Relaxed structures from a DFT study of a free-standing (001) film of 2 cation layers cut from tetragonal (P42/nmc) HfO2; indexed on a 3.6 × 3.6 × 5.2 Å cell, with 2 H2O taken up on each face per 25 Å² cell

They can include metastable forms, forms that only their symmetry keeps from distorting, and reference structures, such as a clean host or a free molecule. Many lattices were held, and may come from another functional. Learned potentials proposed many of the starting structures, and made any amorphous part.

A film (8 H, 4 Hf and 12 O atoms), relaxed in r2SCAN+rVV10:
24
Lattice="5.0421 0 0 0 5.0421 0 0 0 20.4" pbc="T T F"
H 4.018 1.03 7.024
H 1.493 1.701 7.022
H 3.405 3.543 7.048
H 0.882 4.229 7.053
O 3.39 1.547 7.55
O 0.868 1.184 7.551
O 1.502 3.703 7.582
O 4.024 4.069 7.577
Hf 2.449 0.109 8.799
Hf 4.968 2.623 8.801
O 1.36 1.295 10.058
O 3.881 1.43 10.057
O 0.948 3.82 10.122
O 3.47 3.945 10.114
Hf 4.917 0.134 11.332
Hf 2.395 2.595 11.332
O 3.271 1.022 12.446
O 0.749 1.707 12.446
O 4.06 3.559 12.553
O 1.54 4.212 12.558
H 2.561 0.379 12.686
H 0.04 2.35 12.686
H 1.143 3.91 13.378
H 3.66 3.861 13.373

A film (8 H, 4 Hf and 12 O atoms), relaxed in r2SCAN+rVV10:
24
Lattice="5.0421 0 0 0 5.0421 0 0 0 20.6" pbc="T T F"
H 1.293 1.245 6.984
H 3.814 1.277 6.983
H 2.401 2.794 7.686
H 4.922 4.768 7.685
O 0.885 0.944 7.8
O 3.406 1.577 7.799
O 1.697 3.442 7.936
O 4.218 4.121 7.935
Hf 0.038 2.554 9.035
Hf 2.559 5.009 9.035
O 1.473 1.255 10.242
O 3.994 1.265 10.241
O 1.047 3.784 10.358
O 3.568 3.777 10.357
Hf 5.004 0.034 11.564
Hf 2.482 2.488 11.564
O 3.345 0.92 12.663
O 0.824 1.601 12.664
O 4.156 3.465 12.798
O 1.635 4.098 12.799
H 2.641 0.273 12.913
H 0.119 2.249 12.912
H 1.229 3.799 13.616
H 3.751 3.763 13.617

A film (8 H, 4 Hf and 12 O atoms), relaxed in r2SCAN+rVV10:
24
Lattice="5.0421 0 0 0 5.0421 0 0 0 20.7" pbc="T T F"
H 3.644 1.462 7.015
H 3.646 3.984 7.024
H 0.145 0.044 7.706
H 2.084 2.567 7.686
O 3.948 1.042 7.823
O 3.331 3.567 7.83
O 1.447 1.861 7.944
O 0.784 4.377 7.958
Hf 2.355 0.194 9.052
Hf 4.926 2.719 9.064
O 1.108 1.21 10.33
O 3.637 1.637 10.281
O 3.582 4.143 10.315
O 1.06 3.747 10.396
Hf 4.844 0.184 11.584
Hf 2.325 2.633 11.591
O 3.231 1.018 12.69
O 0.718 1.786 12.716
O 3.927 3.554 12.777
O 1.406 4.301 12.813
H 2.511 0.376 12.91
H 0.005 2.436 12.922
H 3.603 3.83 13.638
H 1.091 4.049 13.685

A film (8 H, 4 Hf and 12 O atoms), relaxed in r2SCAN+rVV10:
24
Lattice="5.0421 0 0 0 5.0421 0 0 0 20.7" pbc="T T F"
H 3.715 1.32 7.004
H 1.194 1.583 7.004
H 2.624 2.935 7.764
H 0.103 5.01 7.763
O 4.024 1.073 7.878
O 1.503 1.831 7.878
O 3.34 3.585 7.971
O 0.819 4.36 7.971
Hf 2.427 0.15 9.087
Hf 4.948 2.753 9.087
O 1.17 1.262 10.306
O 3.691 1.643 10.306
O 1.17 3.783 10.393
O 3.691 4.164 10.394
Hf 4.948 0.233 11.613
Hf 2.427 2.672 11.612
O 3.34 1.065 12.729
O 0.819 1.839 12.729
O 4.025 3.594 12.822
O 1.504 4.352 12.821
H 2.624 0.414 12.936
H 0.103 2.49 12.936
H 3.716 3.841 13.696
H 1.195 4.104 13.696
